Relaxed structures from a DFT study of HF adsorbed on diamond(111), with one H on each top C atom

They can include metastable forms and reference structures, such as a clean host or a free molecule. Learned potentials proposed many of the starting structures, and made any amorphous part.

A slab (C96FH33), relaxed in r2SCAN+rVV10 with the first 48 atoms held:
130
Lattice="10.0616 0 0 -5.0308 8.7136 0 0 0 24" pbc="T T F"
H 1.258 0.726 5
H 3.773 0.726 5
H 6.288 0.726 5
H 8.804 0.726 5
H 0 2.905 5
H 2.515 2.905 5
H 5.031 2.905 5
H 7.546 2.905 5
H -1.258 5.083 5
H 1.258 5.083 5
H 3.773 5.083 5
H 6.288 5.083 5
H -2.515 7.261 5
H 0 7.261 5
H 2.515 7.261 5
H 5.031 7.261 5
C 1.258 0.726 6.101
C 3.773 0.726 6.101
C 6.288 0.726 6.101
C 8.804 0.726 6.101
C 0 2.905 6.101
C 2.515 2.905 6.101
C 5.031 2.905 6.101
C 7.546 2.905 6.101
C -1.258 5.083 6.101
C 1.258 5.083 6.101
C 3.773 5.083 6.101
C 6.288 5.083 6.101
C -2.515 7.261 6.101
C 0 7.261 6.101
C 2.515 7.261 6.101
C 5.031 7.261 6.101
C 0 0 6.615
C 2.515 0 6.615
C 5.031 0 6.615
C 7.546 0 6.615
C -1.258 2.178 6.615
C 1.258 2.178 6.615
C 3.773 2.178 6.615
C 6.288 2.178 6.615
C -2.515 4.357 6.615
C 0 4.357 6.615
C 2.515 4.357 6.615
C 5.031 4.357 6.615
C -3.773 6.535 6.615
C -1.258 6.535 6.615
C 1.258 6.535 6.615
C 3.773 6.535 6.615
C 0 0 8.155
C 2.515 0 8.155
C 5.03 0 8.155
C 7.546 0 8.155
C -1.258 2.179 8.155
C 1.258 2.178 8.155
C 3.773 2.178 8.155
C 6.288 2.179 8.155
C -2.515 4.357 8.155
C 0 4.357 8.155
C 2.515 4.357 8.155
C 5.031 4.357 8.155
C -3.773 6.535 8.155
C -1.258 6.535 8.155
C 1.258 6.535 8.155
C 3.773 6.535 8.155
C 0 1.452 8.667
C 2.515 1.452 8.668
C 5.031 1.452 8.667
C 7.546 1.452 8.667
C -1.258 3.631 8.668
C 1.258 3.631 8.668
C 3.773 3.631 8.668
C 6.289 3.631 8.668
C -2.515 5.809 8.668
C 0 5.809 8.668
C 2.515 5.809 8.667
C 5.031 5.809 8.668
C -3.773 7.987 8.668
C -1.258 7.987 8.668
C 1.257 7.987 8.667
C 3.773 7.987 8.667
C 0.001 1.453 10.214
C 2.515 1.452 10.215
C 5.029 1.453 10.214
C 7.546 1.453 10.215
C -1.258 3.631 10.215
C 1.258 3.631 10.215
C 3.773 3.631 10.215
C 6.288 3.631 10.215
C -2.515 5.809 10.216
C 0 5.809 10.215
C 2.515 5.807 10.214
C 5.031 5.809 10.215
C -3.773 7.987 10.215
C -1.258 7.987 10.215
C 1.257 7.987 10.215
C 3.774 7.987 10.215
C 1.258 0.726 10.703
C 3.773 0.726 10.703
C 6.288 0.726 10.699
C 8.805 0.726 10.698
C 0 2.905 10.703
C 2.515 2.904 10.703
C 5.031 2.905 10.703
C 7.546 2.905 10.703
C -1.258 5.083 10.703
C 1.258 5.083 10.703
C 3.773 5.083 10.703
C 6.289 5.083 10.703
C -2.515 7.261 10.703
C -0.001 7.261 10.703
C 2.515 7.261 10.699
C 5.031 7.261 10.703
H 1.257 0.727 11.807
H 3.773 0.726 11.807
H 6.274 0.734 11.805
H 8.821 0.737 11.805
H 0 2.904 11.807
H 2.515 2.905 11.807
H 5.031 2.904 11.807
H 7.546 2.905 11.807
H -1.258 5.083 11.807
H 1.258 5.083 11.807
H 3.773 5.083 11.807
H 6.288 5.083 11.807
H 2.514 7.243 11.805
H -2.515 7.261 11.807
H -0.001 7.261 11.808
H 5.032 7.261 11.808
H 7.611 0.009 13.207
F 2.565 8.709 14.133

A slab (C96FH33), relaxed in r2SCAN+rVV10 with the first 48 atoms held:
130
Lattice="10.0616 0 0 -5.0308 8.7136 0 0 0 24" pbc="T T F"
H 1.258 0.726 5
H 3.773 0.726 5
H 6.288 0.726 5
H 8.804 0.726 5
H 0 2.905 5
H 2.515 2.905 5
H 5.031 2.905 5
H 7.546 2.905 5
H -1.258 5.083 5
H 1.258 5.083 5
H 3.773 5.083 5
H 6.288 5.083 5
H -2.515 7.261 5
H 0 7.261 5
H 2.515 7.261 5
H 5.031 7.261 5
C 1.258 0.726 6.101
C 3.773 0.726 6.101
C 6.288 0.726 6.101
C 8.804 0.726 6.101
C 0 2.905 6.101
C 2.515 2.905 6.101
C 5.031 2.905 6.101
C 7.546 2.905 6.101
C -1.258 5.083 6.101
C 1.258 5.083 6.101
C 3.773 5.083 6.101
C 6.288 5.083 6.101
C -2.515 7.261 6.101
C 0 7.261 6.101
C 2.515 7.261 6.101
C 5.031 7.261 6.101
C 0 0 6.615
C 2.515 0 6.615
C 5.031 0 6.615
C 7.546 0 6.615
C -1.258 2.178 6.615
C 1.258 2.178 6.615
C 3.773 2.178 6.615
C 6.288 2.178 6.615
C -2.515 4.357 6.615
C 0 4.357 6.615
C 2.515 4.357 6.615
C 5.031 4.357 6.615
C -3.773 6.535 6.615
C -1.258 6.535 6.615
C 1.258 6.535 6.615
C 3.773 6.535 6.615
C 0 0 8.155
C 2.515 0 8.155
C 5.031 0 8.155
C 7.546 0 8.155
C -1.258 2.178 8.155
C 1.258 2.178 8.155
C 3.773 2.178 8.155
C 6.288 2.178 8.155
C -2.516 4.357 8.155
C 0 4.357 8.155
C 2.516 4.357 8.155
C 5.031 4.357 8.155
C -3.773 6.535 8.156
C -1.258 6.535 8.155
C 1.258 6.535 8.155
C 3.773 6.535 8.155
C 0 1.452 8.667
C 2.515 1.452 8.668
C 5.031 1.452 8.668
C 7.546 1.452 8.668
C -1.258 3.631 8.667
C 1.258 3.631 8.668
C 3.773 3.631 8.668
C 6.288 3.631 8.668
C -2.516 5.809 8.668
C 0 5.809 8.667
C 2.515 5.809 8.667
C 5.031 5.809 8.668
C -3.773 7.987 8.668
C -1.258 7.987 8.668
C 1.258 7.988 8.668
C 3.773 7.987 8.668
C 0 1.451 10.214
C 2.516 1.452 10.215
C 5.031 1.452 10.215
C 7.546 1.452 10.215
C -1.259 3.631 10.214
C 1.258 3.63 10.217
C 3.774 3.631 10.215
C 6.288 3.631 10.215
C -2.516 5.809 10.216
C -0.001 5.81 10.214
C 2.517 5.81 10.214
C 5.031 5.809 10.216
C -3.773 7.987 10.216
C -1.258 7.988 10.215
C 1.258 7.988 10.215
C 3.773 7.987 10.215
C 1.258 0.726 10.703
C 3.773 0.726 10.703
C 6.288 0.726 10.703
C 8.803 0.726 10.703
C -0.001 2.904 10.698
C 2.517 2.904 10.702
C 5.031 2.904 10.703
C 7.546 2.904 10.703
C -1.258 5.083 10.702
C 1.258 5.085 10.697
C 3.773 5.083 10.703
C 6.288 5.083 10.703
C -2.515 7.261 10.704
C 0 7.262 10.703
C 2.515 7.262 10.703
C 5.031 7.261 10.703
H 1.258 0.727 11.807
H 3.773 0.727 11.807
H 6.288 0.726 11.807
H 8.804 0.726 11.807
H -0.017 2.889 11.805
H 2.527 2.897 11.806
H 5.03 2.905 11.807
H 7.546 2.905 11.807
H -1.258 5.083 11.807
H 1.262 5.106 11.805
H 3.772 5.082 11.807
H 6.288 5.082 11.807
H -2.515 7.262 11.807
H 0 7.262 11.807
H 2.516 7.261 11.807
H 5.03 7.261 11.807
H 1.036 3.778 13.218
F 1.256 3.651 14.108

A slab (C96FH33), relaxed in r2SCAN+rVV10 with the first 48 atoms held:
130
Lattice="10.0616 0 0 -5.0308 8.7136 0 0 0 24" pbc="T T F"
H 1.258 0.726 5
H 3.773 0.726 5
H 6.288 0.726 5
H 8.804 0.726 5
H 0 2.905 5
H 2.515 2.905 5
H 5.031 2.905 5
H 7.546 2.905 5
H -1.258 5.083 5
H 1.258 5.083 5
H 3.773 5.083 5
H 6.288 5.083 5
H -2.515 7.261 5
H 0 7.261 5
H 2.515 7.261 5
H 5.031 7.261 5
C 1.258 0.726 6.101
C 3.773 0.726 6.101
C 6.288 0.726 6.101
C 8.804 0.726 6.101
C 0 2.905 6.101
C 2.515 2.905 6.101
C 5.031 2.905 6.101
C 7.546 2.905 6.101
C -1.258 5.083 6.101
C 1.258 5.083 6.101
C 3.773 5.083 6.101
C 6.288 5.083 6.101
C -2.515 7.261 6.101
C 0 7.261 6.101
C 2.515 7.261 6.101
C 5.031 7.261 6.101
C 0 0 6.615
C 2.515 0 6.615
C 5.031 0 6.615
C 7.546 0 6.615
C -1.258 2.178 6.615
C 1.258 2.178 6.615
C 3.773 2.178 6.615
C 6.288 2.178 6.615
C -2.515 4.357 6.615
C 0 4.357 6.615
C 2.515 4.357 6.615
C 5.031 4.357 6.615
C -3.773 6.535 6.615
C -1.258 6.535 6.615
C 1.258 6.535 6.615
C 3.773 6.535 6.615
C 0 0 8.155
C 2.515 0 8.155
C 5.031 0 8.155
C 7.546 0 8.155
C -1.258 2.178 8.155
C 1.258 2.178 8.155
C 3.773 2.178 8.155
C 6.288 2.178 8.155
C -2.515 4.357 8.155
C 0 4.357 8.156
C 2.515 4.357 8.155
C 5.031 4.357 8.155
C -3.773 6.535 8.155
C -1.258 6.535 8.155
C 1.258 6.535 8.155
C 3.773 6.535 8.155
C 0 1.452 8.668
C 2.515 1.452 8.668
C 5.031 1.452 8.668
C 7.546 1.452 8.667
C -1.258 3.631 8.668
C 1.258 3.631 8.668
C 3.773 3.631 8.667
C 6.289 3.631 8.667
C -2.516 5.809 8.668
C 0 5.809 8.668
C 2.515 5.809 8.668
C 5.031 5.809 8.668
C -3.773 7.987 8.668
C -1.258 7.987 8.668
C 1.258 7.987 8.667
C 3.773 7.987 8.668
C 0 1.452 10.215
C 2.514 1.452 10.214
C 5.03 1.452 10.217
C 7.547 1.453 10.215
C -1.257 3.631 10.216
C 1.257 3.631 10.216
C 3.772 3.631 10.215
C 6.29 3.631 10.214
C -2.515 5.809 10.215
C 0 5.809 10.216
C 2.515 5.809 10.216
C 5.031 5.809 10.215
C -3.773 7.987 10.215
C -1.258 7.986 10.214
C 1.258 7.986 10.215
C 3.773 7.987 10.215
C 1.257 0.726 10.703
C 3.771 0.725 10.701
C 6.29 0.725 10.699
C 8.804 0.726 10.703
C 0 2.904 10.703
C 2.515 2.904 10.703
C 5.031 2.906 10.698
C 7.546 2.904 10.703
C -1.258 5.083 10.703
C 1.258 5.083 10.703
C 3.773 5.083 10.703
C 6.289 5.083 10.703
C -2.516 7.261 10.703
C 0 7.261 10.703
C 2.516 7.261 10.703
C 5.031 7.261 10.703
H 1.258 0.726 11.807
H 3.757 0.716 11.805
H 6.306 0.714 11.806
H 8.804 0.726 11.807
H 0 2.904 11.807
H 2.516 2.904 11.807
H 5.029 2.927 11.805
H 7.546 2.905 11.807
H -1.258 5.083 11.807
H 1.258 5.083 11.807
H 3.773 5.083 11.807
H 6.289 5.083 11.807
H -2.515 7.262 11.807
H -0.001 7.262 11.807
H 2.515 7.261 11.807
H 5.031 7.261 11.807
H 5.138 1.544 13.215
F 4.966 1.43 14.118

A slab (C96FH33), relaxed in r2SCAN+rVV10 with the first 48 atoms held:
130
Lattice="10.0616 0 0 -5.0308 8.7136 0 0 0 24" pbc="T T F"
H 1.258 0.726 5
H 3.773 0.726 5
H 6.288 0.726 5
H 8.804 0.726 5
H 0 2.905 5
H 2.515 2.905 5
H 5.031 2.905 5
H 7.546 2.905 5
H -1.258 5.083 5
H 1.258 5.083 5
H 3.773 5.083 5
H 6.288 5.083 5
H -2.515 7.261 5
H 0 7.261 5
H 2.515 7.261 5
H 5.031 7.261 5
C 1.258 0.726 6.101
C 3.773 0.726 6.101
C 6.288 0.726 6.101
C 8.804 0.726 6.101
C 0 2.905 6.101
C 2.515 2.905 6.101
C 5.031 2.905 6.101
C 7.546 2.905 6.101
C -1.258 5.083 6.101
C 1.258 5.083 6.101
C 3.773 5.083 6.101
C 6.288 5.083 6.101
C -2.515 7.261 6.101
C 0 7.261 6.101
C 2.515 7.261 6.101
C 5.031 7.261 6.101
C 0 0 6.615
C 2.515 0 6.615
C 5.031 0 6.615
C 7.546 0 6.615
C -1.258 2.178 6.615
C 1.258 2.178 6.615
C 3.773 2.178 6.615
C 6.288 2.178 6.615
C -2.515 4.357 6.615
C 0 4.357 6.615
C 2.515 4.357 6.615
C 5.031 4.357 6.615
C -3.773 6.535 6.615
C -1.258 6.535 6.615
C 1.258 6.535 6.615
C 3.773 6.535 6.615
C 0 0 8.155
C 2.515 0 8.155
C 5.031 0 8.155
C 7.546 0 8.155
C -1.258 2.178 8.155
C 1.258 2.178 8.155
C 3.773 2.178 8.155
C 6.288 2.178 8.155
C -2.516 4.357 8.155
C 0 4.357 8.155
C 2.516 4.357 8.155
C 5.031 4.357 8.155
C -3.773 6.535 8.155
C -1.258 6.535 8.155
C 1.258 6.535 8.155
C 3.773 6.535 8.155
C 0 1.452 8.667
C 2.516 1.452 8.668
C 5.031 1.452 8.668
C 7.546 1.452 8.668
C -1.258 3.631 8.667
C 1.258 3.631 8.667
C 3.773 3.63 8.668
C 6.288 3.63 8.668
C -2.516 5.809 8.667
C 0 5.809 8.667
C 2.516 5.809 8.667
C 5.031 5.809 8.668
C -3.773 7.987 8.668
C -1.258 7.987 8.668
C 1.258 7.987 8.668
C 3.773 7.987 8.668
C 0 1.451 10.214
C 2.515 1.452 10.215
C 5.031 1.452 10.216
C 7.546 1.452 10.215
C -1.259 3.63 10.215
C 1.259 3.63 10.215
C 3.773 3.631 10.215
C 6.288 3.631 10.215
C -2.517 5.81 10.214
C 0 5.81 10.215
C 2.517 5.81 10.214
C 5.031 5.809 10.215
C -3.773 7.987 10.215
C -1.258 7.988 10.215
C 1.258 7.988 10.215
C 3.773 7.987 10.215
C 1.258 0.726 10.703
C 3.773 0.726 10.703
C 6.288 0.726 10.703
C 8.804 0.726 10.703
C 0 2.904 10.698
C 2.516 2.904 10.703
C 5.031 2.904 10.703
C 7.546 2.904 10.703
C -1.258 5.083 10.699
C 1.258 5.083 10.698
C 3.773 5.083 10.703
C 6.288 5.083 10.703
C -2.516 7.261 10.703
C 0 7.262 10.703
C 2.515 7.261 10.703
C 5.031 7.261 10.703
H 1.257 0.726 11.807
H 3.773 0.726 11.807
H 6.288 0.726 11.807
H 8.804 0.726 11.807
H 0 2.885 11.805
H 2.516 2.904 11.808
H 5.031 2.905 11.807
H 7.545 2.904 11.808
H -1.274 5.092 11.805
H 1.274 5.093 11.805
H 3.773 5.083 11.807
H 6.289 5.083 11.807
H -2.516 7.261 11.807
H 0 7.262 11.808
H 2.515 7.261 11.807
H 5.031 7.261 11.807
H 0.017 4.341 13.191
F 0.018 4.343 14.117
